Relaxed surfaces of BaSi4O9 (Pbcm)

Miller indices refer to the conventional cell with roughly a = 4.7 Å, b = 22.7 Å, c = 7.7 Å. A slab's termination, or an adsorbate's site, needn't be the most stable one. Unless it was free, the lattice is the bulk crystal's, which may come from another functional.

A (010) slab (4 Ba, 36 O and 16 Si atoms), relaxed in r2SCAN:
56
Lattice="4.7312 0 0 0 7.9041 0 0 0 36.7659" pbc="T T F"
Ba 0.98 5.928 8.209
O 3.641 4.387 8.469
O 3.641 7.47 8.469
O 2.742 1.976 9.314
Si 3.122 0.441 9.677
Si 3.122 3.511 9.677
O 1.732 4.228 10.227
O 1.732 7.628 10.227
O 4.088 0.488 11.002
O 4.088 3.464 11.002
O 0.164 5.928 11.349
Si 0.618 4.373 11.389
Si 0.618 7.483 11.389
O 1.193 3.98 12.844
O 1.193 7.876 12.844
O 0.087 1.976 14.195
Si 0.581 0.441 14.262
Si 0.581 3.511 14.262
O 4.052 4.426 14.654
O 4.052 7.43 14.654
O 1.693 0.362 15.436
O 1.693 3.59 15.436
Si 3.045 4.376 15.937
Si 3.045 7.48 15.937
O 2.617 5.928 16.257
O 3.611 0.264 17.242
O 3.611 3.688 17.242
Ba 0.963 1.976 17.781
Ba 3.768 5.928 18.985
O 1.12 4.216 19.523
O 1.12 7.64 19.523
O 2.114 1.976 20.509
Si 1.686 0.424 20.829
Si 1.686 3.528 20.829
O 3.038 4.314 21.33
O 3.038 7.542 21.33
O 0.679 0.474 22.112
O 0.679 3.478 22.112
Si 4.15 4.393 22.504
Si 4.15 7.463 22.504
O 4.644 5.928 22.571
O 3.538 0.028 23.922
O 3.538 3.924 23.922
Si 4.114 0.421 25.377
O 4.568 1.976 25.416
Si 4.114 3.531 25.377
O 0.643 4.44 25.764
O 0.643 7.416 25.764
O 2.999 0.276 26.539
O 2.999 3.676 26.539
Si 1.609 4.393 27.089
Si 1.609 7.463 27.089
O 1.989 5.928 27.452
O 1.091 0.434 28.297
O 1.091 3.518 28.297
Ba 3.751 1.976 28.557
